Relaxed structures: Pnma SrCO3(001) on Fd-3m ZnGa2O4(111)

2 cells of SrCO3(001) on 2 of ZnGa2O4(111), with [100] along [1-10]; the film is strained by −0.2% and −0.5% in the plane and +0.3% along its normal. The learned potential PET-MAD placed the film on the substrate, for up to three pairs of terminations. DFT then relaxed up to 6 Å on each side of the interface, with the rest of the substrate held and the rest of the film rigid, and the same atoms of each slab alone.

The interface (20 C, 32 Ga, 124 O, 20 Sr and 16 Zn atoms), relaxed in r2SCAN+rVV10:
212
Lattice="-2.9424 5.0964 0 -8.8272 -5.0964 0 0 0 53.76" pbc="T T F"
Ga -5.886 3.393 7.078
Zn -5.973 -3.449 7.779
Zn -2.861 1.744 7.812
O -2.982 -0.127 7.923
O -7.248 2.604 7.94
O -4.54 2.577 7.931
O -10.18 -2.481 8.141
O -7.443 -2.467 8.098
O -8.798 -0.116 8.099
O -5.845 0.022 8.247
O -0.044 -0.025 8.231
Ga -8.789 -3.37 9.09
Ga -7.383 -0.867 9.071
Ga -10.254 -0.83 9.088
Ga -4.491 -0.826 9.275
Ga -5.906 1.618 9.275
Ga -4.317 4.302 9.303
O -2.935 -1.694 10.122
O -8.808 -1.688 10.228
O -7.503 -4.332 10.367
O -5.855 -1.556 10.404
O -7.217 0.804 10.405
O -4.504 0.796 10.382
O -1.366 0.766 10.406
O -2.961 3.531 10.408
Zn -5.932 -3.425 11.033
Zn -2.898 1.725 11.069
Ga -8.792 -5.076 11.61
Ga -5.921 -0.02 11.636
Zn -8.835 -1.703 12.157
Zn -2.934 -1.694 12.215
O -8.827 -3.553 12.885
O -10.433 -0.772 12.885
O -7.222 -0.772 12.885
O -4.548 -0.772 12.885
O -1.337 -0.772 12.885
O -5.885 1.544 12.885
O -5.885 -3.398 12.995
O -2.942 1.699 12.995
Ga -7.356 -4.247 14.032
Ga -5.885 -1.699 14.032
Ga -7.356 0.849 14.032
Ga -4.414 0.849 14.032
Ga -1.471 0.849 14.032
Ga -2.942 3.398 14.032
O -5.885 0 15.069
O 0 0 15.069
O -7.222 -2.626 15.178
O -4.548 -2.626 15.178
O -8.827 0.155 15.178
O -2.942 0.155 15.178
O -4.279 2.471 15.178
O -1.606 2.471 15.178
Zn -8.827 -1.699 15.834
Zn -2.942 -1.699 15.834
Ga -5.885 -3.398 16.434
Ga -2.942 1.699 16.434
Zn -5.885 0 17.035
Zn 0 0 17.035
O -7.222 -4.169 17.69
O -5.885 -1.854 17.69
O -7.49 0.927 17.69
O -4.279 0.927 17.69
O -1.605 0.927 17.69
O -2.942 3.243 17.69
O -8.827 -1.699 17.8
O -2.942 -1.699 17.8
Ga -7.356 -2.548 18.837
Ga -4.414 -2.548 18.837
Ga -8.827 0 18.837
Ga -2.942 0 18.837
Ga -4.414 2.548 18.837
Ga -1.471 2.548 18.837
O -5.885 -3.398 19.874
O -2.942 1.699 19.874
O -8.827 -3.243 19.983
O -10.164 -0.927 19.983
O -7.49 -0.927 19.983
O -4.279 -0.927 19.983
O -1.605 -0.927 19.983
O -5.885 1.854 19.983
Zn -8.823 -5.091 20.645
Zn -5.891 0.001 20.64
Ga -8.836 -1.718 21.241
Ga -5.875 3.401 21.235
Zn -5.94 -3.389 21.821
Zn -2.928 1.723 21.831
O -10.163 -2.462 22.476
O -4.313 -2.482 22.48
O -7.5 -2.443 22.501
O -8.82 -0.134 22.45
O -2.976 -0.139 22.484
O -4.564 2.614 22.51
O -8.838 -5.074 22.591
O -5.881 0.036 22.657
Ga -4.415 -0.855 23.579
Ga -10.342 -0.834 23.589
Ga -7.442 -0.845 23.619
Ga -5.911 1.726 23.632
Ga -1.439 -0.814 23.676
Ga -8.841 -3.385 23.772
O -3.006 -1.677 24.611
O -8.875 -1.636 24.674
O -5.899 -1.527 24.741
O -10.341 0.812 24.691
O -1.352 0.753 24.742
O -2.958 3.517 24.745
O -7.19 0.775 24.867
O -4.621 0.817 25.072
Zn -2.872 1.675 25.132
Zn -5.864 -3.351 25.243
Ga -5.957 -0.19 26.023
Sr -10.252 -0.579 26.653
Sr -5.284 2.984 26.793
O -2.836 2.56 27.248
O -6.04 -3.37 27.342
O -7.542 -0.836 27.281
O -4.786 -1.509 27.425
O -6.135 0.775 27.796
C -5.5 -2.434 28.02
O -9.009 -4.34 28.101
O -2.247 -0.128 28.06
C -7.103 -0.036 28.183
C -2.844 2.756 28.514
C -1.258 0.402 28.687
O -10.682 -1.732 29.073
O -3.882 2.422 29.198
O -5.638 -2.36 29.3
O -7.488 -0.078 29.375
Sr -8.417 -2.538 29.786
Sr -4.095 -0.002 29.755
O -1.397 0.598 29.965
O -3.075 -1.768 31.281
O -10.383 0.782 31.284
Sr -7.771 1.317 31.321
Sr -3.283 3.804 31.261
O -9.855 -2.35 32.064
O -8.055 -1.075 32.085
O -5.442 0.199 32.064
O -3.642 1.473 32.085
C -7.487 -4.262 32.565
C -3.073 -1.714 32.565
C -8.958 -1.714 32.733
C -4.545 0.834 32.733
O -6.581 -3.625 33.212
O -2.167 -1.077 33.212
O -11.326 0.2 33.236
O -6.913 2.748 33.236
O -8.931 -1.773 34.023
O -4.518 0.775 34.023
Sr -6.25 -1.287 34.053
Sr -1.836 1.261 34.053
Sr -9.976 0.051 35.462
O -7.298 0.534 35.493
Sr -5.562 2.599 35.462
O -2.885 3.082 35.493
O -9.314 -3.982 36.282
O -6.7 -2.708 36.298
O -4.9 -1.434 36.282
O -2.286 -0.16 36.298
C -7.269 0.479 36.782
C -2.855 3.027 36.782
C -5.798 -2.07 36.949
C -1.384 0.478 36.949
O -10.784 -1.432 37.448
O -8.17 -0.158 37.436
O -6.37 1.116 37.448
O -3.756 2.39 37.436
O -5.826 -2.014 38.239
O -1.412 0.534 38.239
Sr -8.505 -2.498 38.27
Sr -4.091 0.05 38.27
O -10.404 0.775 39.709
Sr -7.72 1.263 39.679
O -5.99 3.324 39.709
Sr -3.307 3.811 39.679
O -9.855 -2.35 40.497
O -8.055 -1.075 40.517
O -5.442 0.199 40.497
O -3.642 1.473 40.517
C -7.487 -4.262 40.998
C -3.073 -1.714 40.998
C -8.958 -1.714 41.166
C -4.545 0.834 41.166
O -6.581 -3.625 41.645
O -2.167 -1.077 41.645
O -11.326 0.2 41.669
O -6.913 2.748 41.669
O -8.926 -1.782 42.449
O -4.513 0.766 42.449
Sr -6.248 -1.276 42.483
Sr -1.834 1.272 42.483
Sr -9.959 0.059 43.873
O -7.315 0.55 43.923
Sr -5.546 2.607 43.873
O -2.902 3.098 43.923
O -9.239 -4.076 44.755
O -6.747 -2.635 44.756
O -4.826 -1.528 44.755
O -2.334 -0.087 44.756
C -7.272 0.49 45.219
C -2.858 3.038 45.219
C -5.812 -2.036 45.423
C -1.399 0.512 45.423
O -10.699 -1.512 45.831
O -8.231 -0.086 45.846
O -6.286 1.036 45.831
O -3.817 2.462 45.846
Sr -8.533 -2.418 46.452
Sr -4.119 0.13 46.452
O -5.904 -1.876 46.681
O -1.491 0.673 46.681

The strained slab of Pnma SrCO3(001) alone (20 C, 60 O and 20 Sr atoms), relaxed in r2SCAN+rVV10:
100
Lattice="-2.9424 5.0964 0 -8.8272 -5.0964 0 0 0 33.6" pbc="T T F"
O -7.396 0.651 6.992
O -2.983 3.199 6.991
Sr -10.032 0.113 7.199
Sr -5.618 2.661 7.199
O -9.256 -4.075 7.836
O -6.79 -2.65 7.824
O -4.843 -1.527 7.836
O -2.377 -0.102 7.824
C -7.313 0.503 8.253
C -2.9 3.051 8.253
C -5.831 -2.07 8.447
C -1.418 0.478 8.447
O -10.742 -1.53 8.922
O -8.254 -0.093 8.919
O -6.328 1.018 8.922
O -3.84 2.455 8.919
O -5.875 -2.007 9.745
O -1.462 0.542 9.745
Sr -8.52 -2.5 9.789
Sr -4.106 0.048 9.789
O -10.43 0.757 11.216
Sr -7.751 1.259 11.171
O -6.017 3.305 11.216
Sr -3.338 3.808 11.171
O -9.885 -2.362 11.999
O -8.086 -1.087 12.019
O -5.472 0.187 11.999
O -3.672 1.461 12.019
C -7.517 -4.274 12.5
C -3.103 -1.726 12.5
C -8.988 -1.726 12.668
C -4.575 0.822 12.668
O -6.611 -3.637 13.147
O -2.198 -1.089 13.147
O -11.357 0.188 13.171
O -6.943 2.736 13.171
O -8.961 -1.785 13.957
Sr -6.28 -1.299 13.988
O -4.548 0.763 13.957
Sr -1.866 1.249 13.988
Sr -10.006 0.039 15.397
O -7.329 0.522 15.427
Sr -5.592 2.587 15.397
O -2.915 3.07 15.427
O -9.344 -3.994 16.216
O -6.73 -2.72 16.232
O -4.93 -1.446 16.216
O -2.316 -0.172 16.232
C -7.299 0.467 16.717
C -2.885 3.016 16.717
C -5.828 -2.082 16.884
C -1.414 0.467 16.884
O -10.814 -1.444 17.382
O -8.2 -0.17 17.37
O -6.4 1.104 17.382
O -3.786 2.378 17.37
Sr -8.535 -2.51 18.204
O -5.856 -2.026 18.173
Sr -4.121 0.038 18.204
O -1.442 0.522 18.173
O -10.434 0.764 19.643
Sr -7.75 1.251 19.613
O -6.021 3.312 19.643
Sr -3.337 3.799 19.613
O -9.885 -2.362 20.431
O -5.472 0.187 20.431
O -8.086 -1.087 20.452
O -3.672 1.461 20.452
C -7.517 -4.274 20.932
C -3.103 -1.726 20.932
C -8.988 -1.726 21.101
C -4.575 0.822 21.101
O -6.611 -3.637 21.58
O -2.198 -1.089 21.58
O -11.357 0.188 21.604
O -6.943 2.736 21.604
O -8.956 -1.794 22.383
Sr -6.278 -1.288 22.418
O -4.543 0.754 22.383
Sr -1.864 1.26 22.418
Sr -9.989 0.047 23.807
Sr -5.576 2.595 23.807
O -7.346 0.538 23.858
O -2.932 3.086 23.858
O -9.27 -4.088 24.689
O -6.777 -2.647 24.691
O -4.856 -1.54 24.689
O -2.364 -0.099 24.691
C -7.302 0.478 25.154
C -2.889 3.026 25.154
C -5.843 -2.048 25.357
C -1.429 0.5 25.357
O -10.729 -1.524 25.765
O -8.261 -0.098 25.78
O -6.316 1.024 25.765
O -3.847 2.45 25.78
Sr -8.563 -2.43 26.387
Sr -4.149 0.118 26.387
O -5.934 -1.887 26.616
O -1.521 0.661 26.616
